Relaxed structures from a DFT study of Al(N(CH3)2)3 adsorbed on Al/Ir-terminated IrAl(110)

They can include metastable forms and reference structures, such as a clean host or a free molecule. Learned potentials proposed many of the starting structures, and made any amorphous part.

A slab (Al57C6H18Ir56N3), relaxed in rev-vdW-DF2 with the first 56 atoms held:
140
Lattice="14.7277 0 0 -4.9092 12.1497 0 0 0 25" pbc="T T F"
Al 3.682 0 6
Al 11.046 0 6
Ir 1.227 0.868 6
Ir 8.591 0.868 6
Al 6.137 1.736 6
Al 13.5 1.736 6
Ir 3.682 2.603 6
Ir 11.046 2.603 6
Al 1.227 3.471 6
Al 8.591 3.471 6
Ir -1.227 4.339 6
Ir 6.137 4.339 6
Al 3.682 5.207 6
Al 11.046 5.207 6
Ir 1.227 6.075 6
Ir 8.591 6.075 6
Al -1.227 6.943 6
Al 6.137 6.943 6
Ir 3.682 7.811 6
Ir 11.046 7.811 6
Al 1.227 8.678 6
Al 8.591 8.678 6
Ir -1.227 9.546 6
Ir 6.137 9.546 6
Al -3.682 10.414 6
Al 3.682 10.414 6
Ir 1.227 11.282 6
Ir 8.591 11.282 6
Al 0 0 8.126
Al 7.364 0 8.126
Ir 4.909 0.868 8.126
Ir 12.273 0.868 8.126
Al 2.455 1.736 8.126
Al 9.819 1.736 8.126
Ir 0 2.603 8.126
Ir 7.364 2.603 8.126
Al 4.909 3.471 8.126
Al 12.273 3.471 8.126
Ir 2.455 4.339 8.126
Ir 9.819 4.339 8.126
Al 0 5.207 8.126
Al 7.364 5.207 8.126
Ir -2.455 6.075 8.126
Ir 4.909 6.075 8.126
Al 2.455 6.943 8.126
Al 9.819 6.943 8.126
Ir 0 7.811 8.126
Ir 7.364 7.811 8.126
Al -2.455 8.678 8.126
Al 4.909 8.678 8.126
Ir 2.455 9.546 8.126
Ir 9.819 9.546 8.126
Al 0 10.414 8.126
Al 7.364 10.414 8.126
Ir -2.455 11.282 8.126
Ir 4.909 11.282 8.126
Ir 1.233 0.867 10.192
Ir 8.595 0.866 10.207
Ir 3.682 2.605 10.192
Ir 11.055 2.608 10.194
Ir -1.225 4.338 10.195
Ir 6.136 4.335 10.191
Ir 1.231 6.076 10.197
Ir 8.586 6.077 10.196
Ir 3.668 7.829 10.195
Ir 11.037 7.807 10.195
Ir -1.226 9.541 10.206
Ir 6.131 9.546 10.194
Ir 1.236 11.271 10.204
Ir 8.593 11.281 10.193
Al 11.053 0.005 10.256
Al 6.146 1.72 10.27
Al 13.51 1.735 10.263
Al 1.231 3.473 10.27
Al 8.597 3.474 10.259
Al 3.683 5.211 10.265
Al 11.043 5.207 10.262
Al -1.235 6.938 10.256
Al 6.129 6.942 10.265
Al 1.217 8.693 10.279
Al 8.583 8.678 10.268
Al -3.684 10.411 10.259
Al 3.671 10.429 10.279
Al -1.215 12.136 10.269
Ir 4.933 0.831 12.262
Ir 12.29 0.874 12.265
Ir 0.005 2.595 12.274
Ir 7.383 2.609 12.26
Ir 2.462 4.343 12.275
Ir 9.822 4.35 12.271
Ir 4.912 6.071 12.269
Ir 12.263 6.063 12.265
Ir -0.009 7.788 12.252
Ir 7.349 7.809 12.273
Ir 9.811 9.544 12.269
Ir 2.442 9.565 12.349
Ir -2.461 11.268 12.261
Ir 4.932 11.285 12.253
Al 2.47 1.729 12.473
Al 9.836 1.754 12.455
Al 4.916 3.453 12.469
Al 12.278 3.469 12.513
Al -0.002 5.19 12.489
Al 7.366 5.204 12.504
Al 9.808 6.944 12.51
Al 2.471 6.967 12.483
Al -2.474 8.67 12.454
Al 4.878 8.673 12.486
Al 7.373 10.413 12.492
Al -4.901 12.144 12.507
Al 7.389 0.04 12.863
Al -0.046 10.401 12.869
H 0.14 8.039 14.815
Al 2.037 10.145 14.776
H 4.645 11.254 14.831
N 0.054 10.179 14.883
N 2.649 12.031 14.879
H 3.755 7.696 15.147
H 4.317 0.032 15.208
H 9.436 0.842 15.231
H 5.871 1.145 15.178
H -1.461 8.712 15.234
C -0.373 8.847 15.37
C 4.045 12.007 15.375
H 7.43 1.891 15.548
C 6.854 0.95 15.62
H -1.801 10.945 15.571
C -0.725 11.184 15.638
C 3.532 8.019 16.175
N 2.71 9.206 16.183
H -0.139 8.728 16.443
H 4.075 11.76 16.451
H 6.738 0.695 16.688
H 3.037 7.168 16.691
H 4.504 8.184 16.689
H -0.439 11.199 16.705
C 2.413 9.646 17.53
H 1.786 10.553 17.527
H 1.869 8.871 18.112
H 3.334 9.884 18.105

A slab (Al57C6H18Ir56N3), relaxed in rev-vdW-DF2 with the first 56 atoms held:
140
Lattice="14.7277 0 0 -4.9092 12.1497 0 0 0 25" pbc="T T F"
Al 3.682 0 6
Al 11.046 0 6
Ir 1.227 0.868 6
Ir 8.591 0.868 6
Al 6.137 1.736 6
Al 13.5 1.736 6
Ir 3.682 2.603 6
Ir 11.046 2.603 6
Al 1.227 3.471 6
Al 8.591 3.471 6
Ir -1.227 4.339 6
Ir 6.137 4.339 6
Al 3.682 5.207 6
Al 11.046 5.207 6
Ir 1.227 6.075 6
Ir 8.591 6.075 6
Al -1.227 6.943 6
Al 6.137 6.943 6
Ir 3.682 7.811 6
Ir 11.046 7.811 6
Al 1.227 8.678 6
Al 8.591 8.678 6
Ir -1.227 9.546 6
Ir 6.137 9.546 6
Al -3.682 10.414 6
Al 3.682 10.414 6
Ir 1.227 11.282 6
Ir 8.591 11.282 6
Al 0 0 8.126
Al 7.364 0 8.126
Ir 4.909 0.868 8.126
Ir 12.273 0.868 8.126
Al 2.455 1.736 8.126
Al 9.819 1.736 8.126
Ir 0 2.603 8.126
Ir 7.364 2.603 8.126
Al 4.909 3.471 8.126
Al 12.273 3.471 8.126
Ir 2.455 4.339 8.126
Ir 9.819 4.339 8.126
Al 0 5.207 8.126
Al 7.364 5.207 8.126
Ir -2.455 6.075 8.126
Ir 4.909 6.075 8.126
Al 2.455 6.943 8.126
Al 9.819 6.943 8.126
Ir 0 7.811 8.126
Ir 7.364 7.811 8.126
Al -2.455 8.678 8.126
Al 4.909 8.678 8.126
Ir 2.455 9.546 8.126
Ir 9.819 9.546 8.126
Al 0 10.414 8.126
Al 7.364 10.414 8.126
Ir -2.455 11.282 8.126
Ir 4.909 11.282 8.126
Ir 1.235 0.87 10.196
Ir 8.602 0.856 10.188
Al 13.508 1.74 10.248
Ir 3.69 2.602 10.199
Ir 11.045 2.602 10.192
Ir -1.221 4.343 10.197
Ir 6.139 4.346 10.196
Ir 1.226 6.074 10.199
Ir 8.594 6.071 10.194
Ir 3.675 7.808 10.204
Ir 11.039 7.811 10.196
Ir -1.234 9.546 10.198
Ir 6.128 9.561 10.188
Al 3.665 10.402 10.244
Ir 1.223 11.276 10.203
Ir 8.588 11.281 10.191
Al 3.683 0 10.269
Al 11.054 0.006 10.275
Al 6.151 1.737 10.269
Al 1.234 3.471 10.268
Al 8.601 3.458 10.27
Al 3.685 5.205 10.268
Al 11.045 5.2 10.273
Al -1.233 6.943 10.263
Al 6.14 6.955 10.27
Al 1.217 8.673 10.272
Al 8.579 8.689 10.267
Al -3.692 10.412 10.273
Ir 12.29 0.879 12.243
Ir 4.922 0.866 12.273
Ir 0.005 2.603 12.268
Ir 7.397 2.6 12.273
Ir 2.461 4.335 12.275
Ir 9.818 4.303 12.281
Ir -2.451 6.084 12.273
Ir 4.909 6.08 12.273
Ir -0.02 7.8 12.274
Ir 7.374 7.843 12.272
Ir 2.449 9.542 12.269
Ir 9.777 9.554 12.28
Ir -2.455 11.283 12.273
Ir 4.905 11.279 12.287
Al 7.402 0.021 12.466
Al 2.461 1.735 12.506
Al 4.933 3.471 12.496
Al 12.266 3.474 12.461
Al 0.001 5.197 12.511
Al 7.369 5.227 12.479
Al 2.444 6.934 12.492
Al 9.82 6.921 12.484
Al -2.487 8.685 12.502
Al 4.942 8.704 12.462
Al -0.01 10.409 12.493
Al 9.812 12.138 12.463
Al 9.825 1.711 12.957
Al 7.34 10.429 12.959
Al 5.242 11.52 14.726
H 2.776 9.763 14.753
N 9.987 1.355 14.957
N 7.056 10.696 14.958
H 13.222 0.262 15.071
H 12.029 1.952 15.059
H 7.882 1.13 15.258
H 6.119 8.795 15.255
H 8.506 2.777 15.535
H 10.866 3.21 15.537
H 7.882 8.812 15.523
H 9.099 10.886 15.543
C 11.08 2.127 15.586
C 8.153 11.457 15.593
C 8.728 1.703 15.663
C 6.951 9.39 15.659
C 3.002 9.919 15.828
N 4.16 10.758 15.993
H 3.143 8.912 16.279
H 2.092 10.358 16.293
H 11.203 1.847 16.648
H 8.811 1.481 16.74
H 6.776 9.538 16.738
H 7.931 11.663 16.656
C 4.467 10.976 17.391
H 5.358 11.617 17.512
H 4.671 10.025 17.928
H 3.631 11.47 17.931

A slab (Al57C6H18Ir56N3), relaxed in rev-vdW-DF2 with the first 56 atoms held:
140
Lattice="14.7277 0 0 -4.9092 12.1497 0 0 0 25" pbc="T T F"
Al 3.682 0 6
Al 11.046 0 6
Ir 1.227 0.868 6
Ir 8.591 0.868 6
Al 6.137 1.736 6
Al 13.5 1.736 6
Ir 3.682 2.603 6
Ir 11.046 2.603 6
Al 1.227 3.471 6
Al 8.591 3.471 6
Ir -1.227 4.339 6
Ir 6.137 4.339 6
Al 3.682 5.207 6
Al 11.046 5.207 6
Ir 1.227 6.075 6
Ir 8.591 6.075 6
Al -1.227 6.943 6
Al 6.137 6.943 6
Ir 3.682 7.811 6
Ir 11.046 7.811 6
Al 1.227 8.678 6
Al 8.591 8.678 6
Ir -1.227 9.546 6
Ir 6.137 9.546 6
Al -3.682 10.414 6
Al 3.682 10.414 6
Ir 1.227 11.282 6
Ir 8.591 11.282 6
Al 0 0 8.126
Al 7.364 0 8.126
Ir 4.909 0.868 8.126
Ir 12.273 0.868 8.126
Al 2.455 1.736 8.126
Al 9.819 1.736 8.126
Ir 0 2.603 8.126
Ir 7.364 2.603 8.126
Al 4.909 3.471 8.126
Al 12.273 3.471 8.126
Ir 2.455 4.339 8.126
Ir 9.819 4.339 8.126
Al 0 5.207 8.126
Al 7.364 5.207 8.126
Ir -2.455 6.075 8.126
Ir 4.909 6.075 8.126
Al 2.455 6.943 8.126
Al 9.819 6.943 8.126
Ir 0 7.811 8.126
Ir 7.364 7.811 8.126
Al -2.455 8.678 8.126
Al 4.909 8.678 8.126
Ir 2.455 9.546 8.126
Ir 9.819 9.546 8.126
Al 0 10.414 8.126
Al 7.364 10.414 8.126
Ir -2.455 11.282 8.126
Ir 4.909 11.282 8.126
Ir 1.22 0.879 10.183
Ir 8.598 0.866 10.198
Ir 3.681 2.601 10.187
Ir 11.045 2.608 10.195
Ir -1.228 4.345 10.197
Ir 6.141 4.333 10.192
Ir 1.213 6.089 10.191
Ir 8.592 6.077 10.195
Ir 3.662 7.835 10.21
Ir 11.045 7.806 10.196
Ir -1.214 9.536 10.21
Ir 6.135 9.55 10.191
Al -3.686 10.409 10.239
Ir 1.249 11.239 10.232
Ir 8.589 11.281 10.192
Al 11.053 0.006 10.257
Al 6.143 1.729 10.254
Al 13.501 1.74 10.271
Al 1.223 3.475 10.259
Al 8.592 3.473 10.269
Al 3.681 5.2 10.258
Al 11.047 5.208 10.266
Al -1.227 6.947 10.271
Al 6.139 6.941 10.257
Al 1.226 8.695 10.344
Al 8.592 8.68 10.268
Al 3.676 10.415 10.311
Al -1.219 12.138 10.268
Ir 4.912 6.076 12.25
Ir -2.515 11.292 12.235
Ir 4.918 0.88 12.252
Ir 12.269 0.872 12.274
Ir 0.001 2.62 12.275
Ir 7.362 2.607 12.274
Ir 2.45 4.317 12.264
Ir 9.82 4.349 12.272
Ir -2.447 6.076 12.272
Ir 7.368 7.807 12.269
Ir 9.829 9.555 12.265
Ir 4.954 11.312 12.276
Al 7.365 0.007 12.437
Al 2.436 6.884 12.392
Ir 0.026 7.835 12.38
Al 4.941 8.692 12.404
Al 14.702 0.019 12.507
Al 2.451 1.727 12.481
Al 9.821 1.761 12.514
Al 4.909 3.477 12.5
Al 12.275 3.467 12.505
Al 0.009 5.227 12.516
Al 7.364 5.204 12.506
Al 9.82 6.955 12.501
Al -2.441 8.674 12.455
Ir 2.467 9.559 12.473
Al 7.393 10.416 12.512
Al -0.151 10.483 12.845
Al 0.763 8.645 14.683
N 2.645 9.189 14.71
H 3.084 7.084 14.819
H 4.518 8.142 14.887
N -0.271 10.31 14.864
H -1.91 8.932 15.021
H 4.257 10.513 15.138
H 2.665 11.287 15.115
H 0.934 12.065 15.077
H -0.744 6.124 15.177
C 3.456 8.053 15.191
H -2.357 10.657 15.194
C -1.584 9.905 15.426
C 3.193 10.376 15.401
H 4.184 0.076 15.648
C 0.13 11.53 15.597
N 0.446 7.572 16.129
C -0.289 6.33 16.158
H 3.426 8.014 16.294
H 0.354 5.463 16.425
H -1.504 9.786 16.52
H 3.119 10.246 16.497
H 0.449 11.297 16.628
H -1.111 6.362 16.905
C 0.938 7.938 17.44
H 1.457 8.91 17.417
H 1.648 7.188 17.853
H 0.111 8.026 18.176

A slab (Al57C6H18Ir56N3), relaxed in rev-vdW-DF2 with the first 56 atoms held:
140
Lattice="14.7277 0 0 -4.9092 12.1497 0 0 0 25" pbc="T T F"
Al 3.682 0 6
Al 11.046 0 6
Ir 1.227 0.868 6
Ir 8.591 0.868 6
Al 6.137 1.736 6
Al 13.5 1.736 6
Ir 3.682 2.603 6
Ir 11.046 2.603 6
Al 1.227 3.471 6
Al 8.591 3.471 6
Ir -1.227 4.339 6
Ir 6.137 4.339 6
Al 3.682 5.207 6
Al 11.046 5.207 6
Ir 1.227 6.075 6
Ir 8.591 6.075 6
Al -1.227 6.943 6
Al 6.137 6.943 6
Ir 3.682 7.811 6
Ir 11.046 7.811 6
Al 1.227 8.678 6
Al 8.591 8.678 6
Ir -1.227 9.546 6
Ir 6.137 9.546 6
Al -3.682 10.414 6
Al 3.682 10.414 6
Ir 1.227 11.282 6
Ir 8.591 11.282 6
Al 0 0 8.126
Al 7.364 0 8.126
Ir 4.909 0.868 8.126
Ir 12.273 0.868 8.126
Al 2.455 1.736 8.126
Al 9.819 1.736 8.126
Ir 0 2.603 8.126
Ir 7.364 2.603 8.126
Al 4.909 3.471 8.126
Al 12.273 3.471 8.126
Ir 2.455 4.339 8.126
Ir 9.819 4.339 8.126
Al 0 5.207 8.126
Al 7.364 5.207 8.126
Ir -2.455 6.075 8.126
Ir 4.909 6.075 8.126
Al 2.455 6.943 8.126
Al 9.819 6.943 8.126
Ir 0 7.811 8.126
Ir 7.364 7.811 8.126
Al -2.455 8.678 8.126
Al 4.909 8.678 8.126
Ir 2.455 9.546 8.126
Ir 9.819 9.546 8.126
Al 0 10.414 8.126
Al 7.364 10.414 8.126
Ir -2.455 11.282 8.126
Ir 4.909 11.282 8.126
Ir 1.226 0.87 10.192
Ir 8.588 0.871 10.191
Ir 3.685 2.606 10.192
Ir 11.042 2.607 10.19
Ir 6.138 4.347 10.192
Ir -1.255 4.375 10.217
Ir 1.203 6.112 10.218
Ir 8.596 6.075 10.194
Ir 3.678 7.815 10.188
Ir 11.074 7.768 10.224
Ir -1.196 9.505 10.235
Ir 6.132 9.544 10.191
Ir 1.227 11.283 10.194
Ir 8.582 11.287 10.189
Al 3.686 0.007 10.261
Al 6.137 1.742 10.268
Al 13.496 1.732 10.262
Al 1.23 3.468 10.259
Al 8.584 3.47 10.258
Al 3.687 5.208 10.258
Al 11.043 5.206 10.304
Al 6.138 6.945 10.265
Al 1.228 8.684 10.302
Al 8.583 8.678 10.255
Al -3.689 10.419 10.259
Al 3.685 10.421 10.256
Al 6.129 12.147 10.268
Al -1.224 6.944 10.361
Ir 4.91 0.891 12.276
Ir 12.258 0.859 12.274
Ir -0.012 2.603 12.261
Ir 7.364 2.618 12.274
Ir 9.782 4.319 12.277
Ir 2.46 4.353 12.257
Ir 4.916 6.079 12.271
Ir 7.353 7.822 12.273
Ir 2.488 9.578 12.275
Ir 9.772 9.559 12.254
Ir -2.459 11.322 12.26
Ir 4.892 11.281 12.273
Al 12.243 3.426 12.418
Al 0.018 5.175 12.362
Al 2.507 6.961 12.402
Al 9.764 6.953 12.447
Al -2.529 8.753 12.356
Al 7.366 0.034 12.523
Al 14.711 0.007 12.496
Al 9.798 1.715 12.518
Al 2.453 1.764 12.504
Al 4.913 3.483 12.513
Al 7.346 5.217 12.515
Ir 12.233 6.077 12.517
Ir 0.008 7.874 12.527
Al 4.924 8.687 12.516
Al 7.333 10.419 12.52
Al 0.018 10.479 12.454
Al -1.55 7.534 14.635
H -2.53 10.493 14.726
H 0.956 5.55 14.823
N 12.291 5.846 14.778
N 0.349 7.605 14.775
H -0.796 4.472 14.897
H 10.31 5.085 14.987
H 12.334 3.743 15.144
H 2.263 6.709 15.107
H 10.454 6.872 15.136
H 1.839 9.105 15.076
H 0.154 9.693 15.195
C -1.786 4.649 15.334
C 1.189 6.515 15.29
C 10.935 5.911 15.371
C 0.822 8.852 15.423
C -2.657 10.09 15.748
N -2.29 8.695 15.818
H -3.719 10.257 16.025
H -1.682 4.753 16.431
H 1.05 6.426 16.384
H -2.035 10.71 16.429
H 11.004 5.822 16.47
H 0.836 8.713 16.52
C -2.372 8.212 17.188
H -2.01 7.173 17.276
H 11.319 8.235 17.583
H -1.752 8.831 17.87
